Crystal record: Ca2PdPt3 (R-3m)

Ca2PdPt3 was derived from Ca2RhPt3 (R-3m; itself a constructed crystal) by replacing Rh by Co, then replacing Co by Pd.

Our DFT code relaxed the cell in PBEsol, with our DFT code's soft PAW datasets, plane waves to 420 eV, Gaussian smearing of 0.1 eV. A copy was also relaxed with the hybrid HSE06 (our DFT code), the machine-learned potential PET-OMat-S and r2SCAN (our DFT code).

Computing times, on virtual CPUs of a shared AMD EPYC server
Method | k-points | One run
PBEsol (our DFT code) | 6×6×4 | 77 s on 1 CPU
r2SCAN (our DFT code) | 6×6×4 | 72 s on 1 CPU
TM (VASP) | 6×6×4 | not given
HSE06 (our DFT code) | 6×6×4 | 92 s on 8 CPUs
PET-OMat-S | n/a | under 1 s on 1 CPU
PBEsol+DMFT (w2dynamics) | 10×10×10 | not given
One run is the wall time to compute the 12-atom cell from scratch, at fixed geometry with those k-points, plus any analysis of its bands, orbitals and charges, which differs between methods. DMFT's k-points and times are for primitive cells, which can have fewer atoms, and one run covers its bands and all the iterations of its loop.

HSE06 tends to make a metal's bands too wide and its moments too large, so a GGA is often nearer to measurement. The density of states is a broadened average over interpolated bands, and can be 20% or more from the value at the Fermi level itself.

The crystal is trigonal, R-3m (No. 166, hexagonal axes), with a = 5.373 Å, c = 13.177 Å. Its sites are Ca 6c (0, 0, 0.3756); Pd 3a (0, 0, 0); Pt 9d (0, 1/2, 1/2).

At 0 K, PBEsol finds no imaginary vibration at the zone centre.

Property | Method and value
Formation energy (eV/atom) | PBEsol gives −0.863, HSE06 gives −0.955, PET-OMat-S gives −0.897, r2SCAN gives −0.955
Volume per atom (Å³) | PBEsol gives 18.30, HSE06 gives 18.76, PET-OMat-S gives 19.12, r2SCAN gives 18.67
Bulk modulus (GPa) | PBEsol gives 141, PET-OMat-S gives 117, r2SCAN gives 137
Density of states within 0.4 eV of E_F (states/eV per atom) | PBEsol gives 0.58, HSE06 gives 0.46, r2SCAN gives 0.54
Shear modulus (GPa) | PBEsol gives 61, PET-OMat-S gives 49, r2SCAN gives 57
Debye temperature from elasticity (K) | PBEsol gives 289, PET-OMat-S gives 261, r2SCAN gives 280

It has no band gap in PBEsol. It has none in HSE06 either. Dynamical mean-field theory (PBEsol+DMFT in w2dynamics; U = 5.1 eV and J = 0.7 eV on Pd d) describes the paramagnet at 600 K. Such results depend on U and J. The paramagnet is a Fermi liquid. It has a mass enhancement of 1.0 and no large unscreened d moment.